Relaxed crystal structures

Ag15Cu8Cd(PO4)8 (P1), relaxed in r2SCAN:
{"group": "P1", "cell": {"a": 10.421, "b": 11.933, "c": 13.269, "alpha": 90.04, "beta": 90.1, "gamma": 97.83}, "sites": [["Ag", "1a", 0, 0, 0], ["Ag", "1a", 0.5024, -0.0023, -0.0001], ["Ag", "1a", -0.0002, 0.5054, -0.0029], ["Ag", "1a", 0.5023, 0.4982, -0.003], ["Ag", "1a", -0.0014, -0.0006, 0.4995], ["Ag", "1a", 0.4993, 0.02, 0.5], ["Ag", "1a", 0.0041, 0.4967, 0.4988], ["Ag", "1a", 0.5046, 0.4884, 0.4959], ["Cd", "1a", 0.2357, 0.2576, 0.2484], ["Ag", "1a", 0.7481, 0.2476, 0.2458], ["Ag", "1a", 0.2555, 0.7487, 0.2496], ["Ag", "1a", 0.7554, 0.7531, 0.2519], ["Ag", "1a", 0.2477, 0.2455, 0.7481], ["Ag", "1a", 0.7467, 0.2421, 0.7477], ["Ag", "1a", 0.2478, 0.7516, 0.7521], ["Ag", "1a", 0.7571, 0.7539, 0.7514], ["Ag", "1a", 0.9929, 0.2768, 0.1346], ["Ag", "1a", 0.5079, 0.279, 0.1343], ["Ag", "1a", 0.0106, 0.7629, 0.1449], ["Ag", "1a", 0.5112, 0.7598, 0.1411], ["Ag", "1a", -0.0021, 0.2667, 0.6418], ["Ag", "1a", 0.5014, 0.2686, 0.6412], ["Ag", "1a", 0.007, 0.7716, 0.6434], ["Cd", "1a", 0.4957, 0.7569, 0.6439], ["Ag", "1a", 0.2517, 0.0034, 0.3951], ["Ag", "1a", 0.755, 0.0184, 0.3908], ["Ag", "1a", 0.2607, 0.52, 0.3919], ["Ag", "1a", 0.7573, 0.5063, 0.3918], ["Ag", "1a", 0.2527, 0.0157, 0.892], ["Ag", "1a", 0.7539, 0.0162, 0.891], ["Ag", "1a", 0.2553, 0.5198, 0.8879], ["Ag", "1a", 0.754, 0.5201, 0.8897], ["Cu", "1a", 0.2601, 0.25, 0.0493], ["Cu", "1a", 0.7593, 0.249, 0.0501], ["Cu", "1a", 0.271, 0.7553, 0.0525], ["Cu", "1a", 0.7741, 0.7494, 0.0556], ["Cu", "1a", 0.2662, 0.2453, 0.5518], ["Cu", "1a", 0.7619, 0.2461, 0.5521], ["Cu", "1a", 0.2599, 0.7425, 0.5549], ["Cu", "1a", 0.7736, 0.7407, 0.5556], ["Cu", "1a", 0.0145, -0.0057, 0.3043], ["Cu", "1a", 0.5163, -0.0059, 0.3054], ["Cu", "1a", 0.0233, 0.4955, 0.304], ["Cu", "1a", 0.5219, 0.5027, 0.3029], ["Cu", "1a", 0.0167, 0.0007, 0.8036], ["Cu", "1a", 0.5153, -0.0025, 0.8037], ["Cu", "1a", 0.0169, 0.499, 0.8028], ["Cu", "1a", 0.5148, 0.4961, 0.8011], ["P", "1a", 0.4884, 0.2354, 0.3719], ["P", "1a", 0.9981, 0.2344, 0.3841], ["P", "1a", 0.4966, 0.7362, 0.3931], ["P", "1a", 0.9954, 0.7299, 0.3883], ["P", "1a", 0.4912, 0.2328, 0.8858], ["P", "1a", 0.993, 0.236, 0.8856], ["P", "1a", 0.4971, 0.7348, 0.8836], ["P", "1a", 0.9981, 0.7374, 0.8853], ["P", "1a", 0.245, 0.4884, 0.1323], ["P", "1a", 0.749, 0.4894, 0.1347], ["P", "1a", 0.2427, 0.9873, 0.1411], ["P", "1a", 0.7426, 0.9836, 0.1361], ["P", "1a", 0.2482, 0.4811, 0.6353], ["P", "1a", 0.7487, 0.4816, 0.6378], ["P", "1a", 0.2452, 0.9844, 0.6345], ["P", "1a", 0.736, 0.9755, 0.6282], ["O", "1a", 0.2867, 0.1147, 0.1219], ["O", "1a", 0.787, 0.1057, 0.1018], ["O", "1a", 0.3006, 0.6105, 0.1056], ["O", "1a", 0.8114, 0.6077, 0.1], ["O", "1a", 0.3017, 0.1022, 0.5937], ["O", "1a", 0.7657, 0.095, 0.5831], ["O", "1a", 0.3047, 0.6024, 0.6028], ["O", "1a", 0.8067, 0.6013, 0.6057], ["O", "1a", 0.0608, 0.3511, 0.3432], ["O", "1a", 0.5344, 0.3509, 0.3224], ["O", "1a", 0.0413, 0.8516, 0.3541], ["O", "1a", 0.5497, 0.8572, 0.3627], ["O", "1a", 0.0456, 0.3567, 0.8529], ["O", "1a", 0.543, 0.3538, 0.8531], ["O", "1a", 0.048, 0.8572, 0.8467], ["O", "1a", 0.5501, 0.8542, 0.846], ["O", "1a", 0.0624, 0.205, 0.4829], ["O", "1a", 0.5564, 0.2203, 0.4722], ["O", "1a", 0.0664, 0.7012, 0.4848], ["O", "1a", 0.5603, 0.7027, 0.4921], ["O", "1a", 0.0623, 0.203, 0.9817], ["O", "1a", 0.5611, 0.1994, 0.9813], ["O", "1a", 0.0709, 0.7095, 0.9806], ["O", "1a", 0.5698, 0.7008, 0.9763], ["O", "1a", 0.3113, 0.4479, 0.2277], ["O", "1a", 0.8159, 0.4525, 0.2301], ["O", "1a", 0.3115, 0.9499, 0.2353], ["O", "1a", 0.8145, 0.9553, 0.2321], ["O", "1a", 0.3169, 0.4469, 0.7307], ["O", "1a", 0.8141, 0.4458, 0.7341], ["O", "1a", 0.3146, 0.9551, 0.7312], ["O", "1a", 0.809, 0.9613, 0.7265], ["O", "1a", 0.3389, 0.2193, 0.3864], ["O", "1a", 0.8509, 0.226, 0.3964], ["O", "1a", 0.348, 0.7191, 0.405], ["O", "1a", 0.8473, 0.709, 0.4042], ["O", "1a", 0.3433, 0.2167, 0.9039], ["O", "1a", 0.8451, 0.2194, 0.9016], ["O", "1a", 0.3499, 0.7221, 0.9025], ["O", "1a", 0.8505, 0.722, 0.9033], ["O", "1a", 0.0972, 0.4743, 0.1492], ["O", "1a", 0.6019, 0.4854, 0.1512], ["O", "1a", 0.0941, 0.9643, 0.1533], ["O", "1a", 0.5947, 0.9609, 0.153], ["O", "1a", 0.1006, 0.4692, 0.6516], ["O", "1a", 0.6002, 0.4704, 0.6509], ["O", "1a", 0.0978, 0.9748, 0.6516], ["O", "1a", 0.5871, 0.945, 0.6439], ["O", "1a", 0.2756, 0.4128, 0.0407], ["O", "1a", 0.7724, 0.4095, 0.044], ["O", "1a", 0.2821, 0.9192, 0.0472], ["O", "1a", 0.7787, 0.9081, 0.0458], ["O", "1a", 0.2779, 0.4049, 0.5436], ["O", "1a", 0.7802, 0.4045, 0.5468], ["O", "1a", 0.2736, 0.9022, 0.5471], ["O", "1a", 0.78, 0.8982, 0.5431], ["O", "1a", 0.0341, 0.1546, 0.2962], ["O", "1a", 0.5242, 0.1514, 0.2896], ["O", "1a", 0.0317, 0.6543, 0.2985], ["O", "1a", 0.5347, 0.6603, 0.3041], ["O", "1a", 0.0252, 0.1594, 0.7947], ["O", "1a", 0.5219, 0.1563, 0.7946], ["O", "1a", 0.0281, 0.6585, 0.7956], ["O", "1a", 0.5231, 0.6572, 0.79]]}

Ag31Cu15Hg2(PO4)16 (P1), relaxed in r2SCAN:
{"group": "P1", "cell": {"a": 9.938, "b": 9.984, "c": 20.878, "alpha": 63.45, "beta": 63.65, "gamma": 84.03}, "sites": [["Ag", "1a", 0, 0, 0], ["Ag", "1a", 0.5256, 0.0068, -0.0163], ["Ag", "1a", 1.0187, 0.5118, -0.0118], ["Ag", "1a", 0.5181, 0.497, -0.0012], ["Ag", "1a", 0.0341, 0.0258, 0.2385], ["Ag", "1a", 0.4965, 0.9927, 0.2512], ["Ag", "1a", 0.013, 0.5077, 0.2406], ["Ag", "1a", 0.5159, 0.509, 0.2404], ["Ag", "1a", 0.0148, 0.0013, 0.4926], ["Ag", "1a", 0.5169, 0.0013, 0.4914], ["Ag", "1a", 0.0131, 0.4993, 0.4948], ["Ag", "1a", 0.5063, 0.4989, 0.4959], ["Ag", "1a", 0.009, -0.0094, 0.7457], ["Ag", "1a", 0.526, 0.0221, 0.731], ["Ag", "1a", 0.0205, 0.5034, 0.7369], ["Ag", "1a", 0.5199, 0.5096, 0.7399], ["Ag", "1a", 0.1408, 0.4183, 0.1083], ["Ag", "1a", 0.6328, 0.4039, 0.1145], ["Ag", "1a", 0.1154, 0.8986, 0.1224], ["Ag", "1a", 0.6547, 0.9225, 0.1063], ["Ag", "1a", 0.1279, 0.4149, 0.3602], ["Ag", "1a", 0.6427, 0.4128, 0.3606], ["Ag", "1a", 0.1368, 0.908, 0.3658], ["Ag", "1a", 0.6333, 0.9076, 0.3647], ["Hg", "1a", 0.1581, 0.4117, 0.6028], ["Ag", "1a", 0.6457, 0.4164, 0.6089], ["Ag", "1a", 0.14, 0.9013, 0.6153], ["Ag", "1a", 0.6419, 0.9125, 0.6097], ["Ag", "1a", 0.1388, 0.4149, 0.8557], ["Ag", "1a", 0.6587, 0.4162, 0.855], ["Ag", "1a", 0.1421, 0.9107, 0.8602], ["Ag", "1a", 0.6417, 0.9128, 0.8577], ["Hg", "1a", 0.2125, 0.2974, -0.0043], ["Cu", "1a", 0.7157, 0.3037, 0.0015], ["Cu", "1a", 0.2059, 0.8077, -0.0006], ["Cu", "1a", 0.713, 0.8078, -0.0004], ["Cu", "1a", 0.2088, 0.3116, 0.2492], ["Cu", "1a", 0.7064, 0.3076, 0.2516], ["Cu", "1a", 0.1963, 0.805, 0.2574], ["Cu", "1a", 0.7016, 0.8053, 0.2525], ["Cu", "1a", 0.2214, 0.3007, 0.4967], ["Cu", "1a", 0.6997, 0.3011, 0.5043], ["Cu", "1a", 0.2105, 0.809, 0.502], ["Cu", "1a", 0.7118, 0.8052, 0.5037], ["Cu", "1a", 0.2173, 0.3021, 0.7398], ["Cu", "1a", 0.704, 0.3063, 0.7517], ["Cu", "1a", 0.2113, 0.7945, 0.7523], ["Cu", "1a", 0.72, 0.8143, 0.7444], ["P", "1a", 0.3758, 0.1109, 0.1202], ["P", "1a", 0.8559, 0.1268, 0.1334], ["P", "1a", 0.3622, 0.6294, 0.1205], ["P", "1a", 0.8593, 0.6247, 0.1205], ["P", "1a", 0.3582, 0.1329, 0.3724], ["P", "1a", 0.8603, 0.1239, 0.371], ["P", "1a", 0.3598, 0.6213, 0.3713], ["P", "1a", 0.8561, 0.6201, 0.3753], ["P", "1a", 0.3607, 0.1056, 0.6252], ["P", "1a", 0.8668, 0.1271, 0.616], ["P", "1a", 0.3765, 0.6299, 0.6187], ["P", "1a", 0.8649, 0.6262, 0.6228], ["P", "1a", 0.3617, 0.1202, 0.8674], ["P", "1a", 0.8685, 0.1256, 0.8682], ["P", "1a", 0.3769, 0.6409, 0.8651], ["P", "1a", 0.8639, 0.627, 0.8707], ["O", "1a", 0.9928, 0.2043, 0.1255], ["O", "1a", 0.5472, 0.1636, 0.0803], ["O", "1a", 0.014, 0.7138, 0.0838], ["O", "1a", 0.5158, 0.7201, 0.0832], ["O", "1a", 0.0157, 0.2141, 0.3316], ["O", "1a", 0.5115, 0.222, 0.3366], ["O", "1a", 0.012, 0.7025, 0.3422], ["O", "1a", 0.5104, 0.7158, 0.3345], ["O", "1a", 0.0182, 0.2238, 0.5719], ["O", "1a", 0.5105, 0.2015, 0.5901], ["O", "1a", 1.0227, 0.7071, 0.5892], ["O", "1a", 0.5288, 0.7051, 0.5973], ["O", "1a", 0.0231, 0.2163, 0.8293], ["O", "1a", 0.5125, 0.2102, 0.8356], ["O", "1a", 0.0184, 0.7114, 0.8397], ["O", "1a", 0.5126, 0.7625, 0.8183], ["O", "1a", 0.276, 0.2089, 0.1568], ["O", "1a", 0.7087, 0.1744, 0.1828], ["O", "1a", 0.2335, 0.6914, 0.1714], ["O", "1a", 0.7326, 0.6936, 0.1682], ["O", "1a", 0.2311, 0.1972, 0.4233], ["O", "1a", 0.7349, 0.1883, 0.4218], ["O", "1a", 0.2321, 0.6807, 0.4239], ["O", "1a", 0.7289, 0.6846, 0.425], ["O", "1a", 0.2318, 0.1514, 0.6842], ["O", "1a", 0.7436, 0.1926, 0.6671], ["O", "1a", 0.241, 0.6781, 0.6743], ["O", "1a", 0.7412, 0.6953, 0.6711], ["O", "1a", 0.2268, 0.1798, 0.9172], ["O", "1a", 0.7441, 0.1909, 0.919], ["O", "1a", 0.2403, 0.6872, 0.9214], ["O", "1a", 0.7348, 0.6905, 0.9202], ["O", "1a", 0.3325, 0.1003, 0.0595], ["O", "1a", 0.8652, 0.1591, 0.052], ["O", "1a", 0.328, 0.6246, 0.0561], ["O", "1a", 0.827, 0.6191, 0.0558], ["O", "1a", 0.322, 0.131, 0.3082], ["O", "1a", 0.8224, 0.1187, 0.308], ["O", "1a", 0.3226, 0.6178, 0.3077], ["O", "1a", 0.8272, 0.6223, 0.3079], ["O", "1a", 0.3255, 0.1171, 0.5578], ["O", "1a", 0.8237, 0.1174, 0.5554], ["O", "1a", 0.3634, 0.6636, 0.5426], ["O", "1a", 0.8365, 0.6287, 0.5553], ["O", "1a", 0.3326, 0.125, 0.7999], ["O", "1a", 0.8293, 0.1211, 0.8053], ["O", "1a", 0.3332, 0.617, 0.808], ["O", "1a", 0.8406, 0.631, 0.8017], ["O", "1a", 0.3767, 0.4637, 0.1765], ["O", "1a", 0.8722, 0.4613, 0.178], ["O", "1a", 0.3655, 0.947, 0.185], ["O", "1a", 0.8656, 0.9533, 0.1785], ["O", "1a", 0.3851, 0.4571, 0.4227], ["O", "1a", 0.8665, 0.4525, 0.4308], ["O", "1a", 0.3723, 0.9668, 0.427], ["O", "1a", 0.8771, 0.9591, 0.4262], ["O", "1a", 0.3844, 0.4562, 0.6658], ["O", "1a", 0.868, 0.4585, 0.6801], ["O", "1a", 0.3832, 0.9384, 0.6719], ["O", "1a", 0.8903, 0.9655, 0.6704], ["O", "1a", 0.4263, 0.4915, 0.9138], ["O", "1a", 0.8743, 0.4599, 0.9261], ["O", "1a", 0.3748, 0.9551, 0.9226], ["O", "1a", 0.883, 0.96, 0.9244]]}

Ag32Cu15Ge2O4(PO4)15 (P1), relaxed in r2SCAN:
{"group": "P1", "cell": {"a": 8.394, "b": 8.46, "c": 26.023, "alpha": 94.66, "beta": 97.03, "gamma": 63.9}, "sites": [["Ag", "1a", 0, 0, 0], ["Ag", "1a", 0.6321, 0.6649, 0.0805], ["Ag", "1a", 0.3347, 0.2902, 0.1378], ["Ag", "1a", 0.0311, 0.9251, 0.1937], ["Ag", "1a", 0.709, 0.547, 0.2636], ["Ag", "1a", 0.4044, 0.1661, 0.3248], ["Ag", "1a", 0.0965, 0.792, 0.3875], ["Ag", "1a", 0.7832, 0.4124, 0.45], ["Ag", "1a", 0.4749, 0.0342, 0.5137], ["Ag", "1a", 0.1724, 0.6594, 0.5767], ["Ag", "1a", 0.8646, 0.2827, 0.6362], ["Ag", "1a", 0.555, 0.9032, 0.696], ["Ag", "1a", 0.248, 0.523, 0.758], ["Ag", "1a", 0.9337, 0.1419, 0.8209], ["Ag", "1a", 0.6353, 0.7623, 0.8795], ["Ag", "1a", 0.3243, 0.3832, 0.9461], ["Ag", "1a", 0.1085, 0.2018, 0.2408], ["Ag", "1a", 0.8129, 0.8459, 0.3026], ["Ag", "1a", 0.4961, 0.4597, 0.3662], ["Ag", "1a", 0.1931, 0.0855, 0.4281], ["Ag", "1a", 0.8945, 0.7027, 0.4899], ["Ag", "1a", 0.5648, 0.3393, 0.5549], ["Ag", "1a", 0.2575, 0.9505, 0.6171], ["Ag", "1a", 0.9451, 0.5801, 0.6768], ["Ag", "1a", 0.6346, 0.1952, 0.7358], ["Ag", "1a", 0.3404, 0.8189, 0.7982], ["Ag", "1a", 0.0185, 0.4445, 0.8608], ["Ag", "1a", 0.6947, 0.0691, 0.9247], ["Ag", "1a", 0.4583, 0.6647, 0.9745], ["Ag", "1a", 0.1503, 0.2989, 0.0368], ["Ag", "1a", 0.7516, 0.9293, 0.1122], ["Ag", "1a", 0.4236, 0.6002, 0.1772], ["Ge", "1a", 0.9004, 0.2172, 0.1475], ["Cu", "1a", 0.5917, 0.8428, 0.2166], ["Cu", "1a", 0.2716, 0.4671, 0.2797], ["Cu", "1a", 0.9654, 0.0912, 0.3417], ["Cu", "1a", 0.6563, 0.7125, 0.4048], ["Cu", "1a", 0.3483, 0.3322, 0.4674], ["Cu", "1a", 0.0377, 0.9593, 0.5302], ["Cu", "1a", 0.7249, 0.588, 0.5915], ["Cu", "1a", 0.4052, 0.2109, 0.6513], ["Cu", "1a", 0.0969, 0.8333, 0.7176], ["Cu", "1a", 0.7975, 0.445, 0.7768], ["Cu", "1a", 0.4791, 0.0765, 0.8373], ["Cu", "1a", 0.1721, 0.6895, 0.8991], ["Cu", "1a", 0.8657, 0.3118, 0.9648], ["Cu", "1a", 0.5584, 0.9235, 0.023], ["Cu", "1a", 0.2206, 0.5791, 0.0889], ["P", "1a", 0.955, 0.561, 0.1654], ["P", "1a", 0.6396, 0.2059, 0.2241], ["P", "1a", 0.3295, 0.8276, 0.2869], ["P", "1a", 0.0226, 0.4518, 0.3512], ["P", "1a", 0.7146, 0.0707, 0.413], ["P", "1a", 0.403, 0.6953, 0.4754], ["P", "1a", 0.093, 0.3148, 0.5378], ["P", "1a", 0.7865, 0.9419, 0.6003], ["Ge", "1a", 0.4853, 0.5577, 0.6672], ["P", "1a", 0.1719, 0.1867, 0.7284], ["P", "1a", 0.8557, 0.8065, 0.7903], ["P", "1a", 0.5526, 0.4239, 0.8524], ["P", "1a", 0.2424, 0.0506, 0.9116], ["P", "1a", 0.923, 0.6793, 0.9752], ["P", "1a", 0.6045, 0.3213, 0.046], ["P", "1a", 0.2581, 0.9557, 0.0951], ["O", "1a", 0.8174, 0.7222, 0.1925], ["O", "1a", 0.4945, 0.3349, 0.2566], ["O", "1a", 0.1914, 0.9715, 0.3191], ["O", "1a", 0.8858, 0.5863, 0.3854], ["O", "1a", 0.5752, 0.2078, 0.446], ["O", "1a", 0.2642, 0.8335, 0.5083], ["O", "1a", 0.9521, 0.4514, 0.5704], ["O", "1a", 0.6379, 0.0716, 0.632], ["O", "1a", 0.338, 0.7052, 0.7097], ["O", "1a", 0.0427, 0.3151, 0.7661], ["O", "1a", 0.7238, 0.9348, 0.8278], ["O", "1a", 0.4142, 0.5561, 0.8879], ["O", "1a", 0.1031, 0.1741, 0.9479], ["O", "1a", 0.7959, 0.827, 0.0101], ["O", "1a", 0.4639, 0.4795, 0.074], ["O", "1a", 0.1256, 0.1494, 0.1114], ["O", "1a", 0.1112, 0.4405, 0.2011], ["O", "1a", 0.8056, 0.0843, 0.2571], ["O", "1a", 0.4858, 0.695, 0.3206], ["O", "1a", 0.1873, 0.3227, 0.3834], ["O", "1a", 0.8782, 0.9453, 0.4463], ["O", "1a", 0.5675, 0.57, 0.5085], ["O", "1a", 0.2532, 0.1868, 0.5719], ["O", "1a", 0.9464, 0.8183, 0.6356], ["O", "1a", 0.6781, 0.411, 0.7027], ["O", "1a", 0.345, 0.0631, 0.7596], ["O", "1a", 0.0271, 0.6815, 0.8218], ["O", "1a", 0.7158, 0.2976, 0.8868], ["O", "1a", 0.4159, 0.9314, 0.9437], ["O", "1a", 0.0957, 0.5607, 1.0074], ["O", "1a", 0.7571, 0.2019, 0.087], ["O", "1a", 0.3995, 0.8584, 0.1386], ["O", "1a", 0.8565, 0.4507, 0.1368], ["O", "1a", 0.573, 0.0945, 0.185], ["O", "1a", 0.2421, 0.7309, 0.2486], ["O", "1a", 0.9406, 0.3492, 0.3137], ["O", "1a", 0.6358, 0.9651, 0.3755], ["O", "1a", 0.3225, 0.5891, 0.4388], ["O", "1a", 0.0147, 0.2103, 0.4998], ["O", "1a", 0.7178, 0.8342, 0.5605], ["O", "1a", 0.3894, 0.4454, 0.6241], ["O", "1a", 0.0882, 0.0826, 0.6932], ["O", "1a", 0.7732, 0.7027, 0.7547], ["O", "1a", 0.47, 0.3233, 0.8157], ["O", "1a", 0.1688, 0.9407, 0.8753], ["O", "1a", 0.8338, 0.5714, 0.9448], ["O", "1a", 0.5287, 0.2065, 1.0142], ["O", "1a", 0.1502, 0.8543, 0.0743], ["O", "1a", 0.0127, 0.6396, 0.1234], ["O", "1a", 0.685, 0.3295, 0.1914], ["O", "1a", 0.3951, 0.9354, 0.2552], ["O", "1a", 0.0744, 0.5678, 0.3181], ["O", "1a", 0.767, 0.1852, 0.3795], ["O", "1a", 0.4547, 0.8086, 0.4412], ["O", "1a", 0.15, 0.4274, 0.5052], ["O", "1a", 0.8424, 0.0601, 0.5697], ["O", "1a", 0.5316, 0.6986, 0.6303], ["O", "1a", 0.2129, 0.3056, 0.6937], ["O", "1a", 0.8964, 0.928, 0.7568], ["O", "1a", 0.6063, 0.5393, 0.821], ["O", "1a", 0.2825, 0.176, 0.8796], ["O", "1a", 0.9683, 0.7835, 0.9366], ["O", "1a", 0.6857, 0.4042, 1.0118], ["O", "1a", 0.3433, -0.0038, 0.0508]]}

Ag31Pb2Cu16O4(PO4)15 (P1), relaxed in r2SCAN:
{"group": "P1", "cell": {"a": 8.244, "b": 8.498, "c": 26.529, "alpha": 94.87, "beta": 96.22, "gamma": 64}, "sites": [["Ag", "1a", 0, 0, 0], ["Ag", "1a", 0.656, 0.6349, 0.0671], ["Ag", "1a", 0.3569, 0.2619, 0.1248], ["Ag", "1a", 0.0371, 0.883, 0.1876], ["Ag", "1a", 0.7286, 0.5105, 0.2483], ["Ag", "1a", 0.4134, 0.1339, 0.31], ["Ag", "1a", 0.0998, 0.7583, 0.3711], ["Ag", "1a", 0.7792, 0.3864, 0.4317], ["Ag", "1a", 0.4731, 0.0035, 0.4964], ["Ag", "1a", 0.1807, 0.6325, 0.553], ["Ag", "1a", 0.8303, 0.2719, 0.6248], ["Ag", "1a", 0.6223, 0.8278, 0.6773], ["Ag", "1a", 0.2133, 0.4811, 0.7554], ["Ag", "1a", 0.9738, 0.1024, 0.8069], ["Ag", "1a", 0.5958, 0.7092, 0.8625], ["Ag", "1a", 0.2739, 0.3885, 0.9452], ["Ag", "1a", 0.1261, 0.1837, 0.2294], ["Ag", "1a", 0.8086, 0.8112, 0.29], ["Ag", "1a", 0.4932, 0.4344, 0.351], ["Ag", "1a", 0.188, 0.0603, 0.412], ["Ag", "1a", 0.8825, 0.6771, 0.4719], ["Ag", "1a", 0.5449, 0.3298, 0.5394], ["Ag", "1a", 0.2233, 0.9378, 0.5996], ["Ag", "1a", 0.969, 0.5456, 0.6489], ["Ag", "1a", 0.5794, 0.1655, 0.7242], ["Ag", "1a", 0.311, 0.7868, 0.7779], ["Ag", "1a", 0.0024, 0.4099, 0.8521], ["Pb", "1a", 0.6904, 0.0384, 0.9093], ["Ag", "1a", 0.4495, 0.6429, 0.97], ["Ag", "1a", 0.0727, 0.2947, 0.0435], ["Ag", "1a", 0.7648, 0.9244, 0.1041], ["Ag", "1a", 0.4358, 0.5541, 0.1688], ["Cu", "1a", 0.904, 0.1866, 0.145], ["Cu", "1a", 0.5946, 0.809, 0.2047], ["Cu", "1a", 0.2742, 0.4352, 0.266], ["Cu", "1a", 0.9613, 0.061, 0.3283], ["Cu", "1a", 0.6486, 0.6862, 0.3887], ["Cu", "1a", 0.3344, 0.3079, 0.4529], ["Cu", "1a", 0.02, 0.9402, 0.5107], ["Cu", "1a", 0.7016, 0.5736, 0.5773], ["Cu", "1a", 0.3892, 0.1762, 0.6288], ["Cu", "1a", -0.0497, 0.8607, 0.6912], ["Cu", "1a", 0.7949, 0.4015, 0.7633], ["Cu", "1a", 0.3598, 0.0592, 0.8096], ["Cu", "1a", 0.1721, 0.6606, 0.894], ["Cu", "1a", 0.8721, 0.3004, 0.9536], ["Cu", "1a", 0.5307, 0.9319, 0.0234], ["Cu", "1a", 0.2359, 0.5583, 0.081], ["P", "1a", 0.9715, 0.5399, 0.1522], ["P", "1a", 0.6516, 0.1664, 0.2151], ["P", "1a", 0.3402, 0.7919, 0.2772], ["P", "1a", 0.0254, 0.4177, 0.3383], ["P", "1a", 0.7105, 0.0413, 0.4005], ["P", "1a", 0.3987, 0.667, 0.4603], ["P", "1a", 0.0759, 0.2851, 0.5219], ["P", "1a", 0.7796, 0.9263, 0.5823], ["Pb", "1a", 0.4347, 0.5494, 0.662], ["P", "1a", 0.1558, 0.1643, 0.7084], ["P", "1a", 0.8299, 0.7812, 0.7894], ["P", "1a", 0.5301, 0.393, 0.839], ["P", "1a", 0.2203, 0.0222, 0.9091], ["P", "1a", 0.8907, 0.6665, 0.967], ["P", "1a", 0.5986, 0.2866, 0.0282], ["P", "1a", 0.2779, 0.9165, 0.0966], ["O", "1a", 0.8289, 0.6824, 0.1841], ["O", "1a", 0.5114, 0.2987, 0.2495], ["O", "1a", 0.2, 0.9272, 0.3112], ["O", "1a", 0.8876, 0.5508, 0.3731], ["O", "1a", 0.5727, 0.17, 0.4361], ["O", "1a", 0.2569, 0.8001, 0.4942], ["O", "1a", 0.9323, 0.4062, 0.5573], ["O", "1a", 0.6317, 0.0437, 0.6167], ["O", "1a", 0.2093, 0.6816, 0.707], ["O", "1a", 0.0357, 0.3047, 0.7464], ["O", "1a", 0.6922, 0.8995, 0.8281], ["O", "1a", 0.406, 0.5515, 0.8724], ["O", "1a", 0.0873, 0.2186, 0.9212], ["O", "1a", 0.7467, 0.8294, -0.0068], ["O", "1a", 0.4698, 0.4478, 0.0587], ["O", "1a", 0.1435, 0.0565, 0.1312], ["O", "1a", 0.1327, 0.415, 0.1857], ["O", "1a", 0.8188, 0.0425, 0.2472], ["O", "1a", 0.5062, 0.665, 0.3089], ["O", "1a", 0.1941, 0.2933, 0.3697], ["O", "1a", 0.8804, 0.9149, 0.4311], ["O", "1a", 0.567, 0.5469, 0.4927], ["O", "1a", 0.2421, 0.1526, 0.5524], ["O", "1a", 0.9504, 0.8171, 0.6176], ["O", "1a", 0.6735, 0.3513, 0.6961], ["O", "1a", 0.3429, 0.0564, 0.7382], ["O", "1a", 0.0024, 0.6503, 0.8187], ["O", "1a", 0.7023, 0.2749, 0.871], ["O", "1a", 0.3057, 0.9305, 0.9588], ["O", "1a", 0.0379, 0.5443, 1.0041], ["O", "1a", 0.7595, 0.1588, 0.0609], ["O", "1a", 0.4419, 0.7876, 0.1287], ["O", "1a", 0.8899, 0.4355, 0.116], ["O", "1a", 0.5742, 0.0608, 0.1783], ["O", "1a", 0.2583, 0.688, 0.241], ["O", "1a", 0.9444, 0.3123, 0.3025], ["O", "1a", 0.6306, 0.9365, 0.3639], ["O", "1a", 0.3206, 0.5582, 0.4249], ["O", "1a", -0.0001, 0.1836, 0.4827], ["O", "1a", 0.7224, 0.8053, 0.5461], ["O", "1a", 0.3515, 0.4118, 0.6034], ["O", "1a", 0.0718, 0.0486, 0.6821], ["O", "1a", 0.7425, 0.687, 0.7525], ["O", "1a", 0.4295, 0.2882, 0.8143], ["O", "1a", 0.1202, 0.9308, 0.8762], ["O", "1a", 0.8008, 0.5682, 0.9319], ["O", "1a", 0.4952, 0.1933, 0.9968], ["O", "1a", 0.1917, 0.8186, 0.0606], ["O", "1a", 0.0335, 0.6472, 0.1195], ["O", "1a", 0.7014, 0.2844, 0.1828], ["O", "1a", 0.3949, 0.9051, 0.2446], ["O", "1a", 0.0734, 0.5344, 0.305], ["O", "1a", 0.7593, 0.1583, 0.3676], ["O", "1a", 0.446, 0.7841, 0.4272], ["O", "1a", 0.1298, 0.4046, 0.4918], ["O", "1a", 0.8224, 0.05, 0.5514], ["O", "1a", 0.5027, 0.7034, 0.6143], ["O", "1a", 0.1883, 0.2684, 0.6683], ["O", "1a", 0.8776, 0.9061, 0.7599], ["O", "1a", 0.5836, 0.4821, 0.7989], ["O", "1a", 0.3712, 0.0335, 0.8802], ["O", "1a", 0.973, 0.7553, 0.9339], ["O", "1a", 0.6702, 0.3716, 0.9904], ["O", "1a", 0.3396, 0.0279, 0.0652]]}
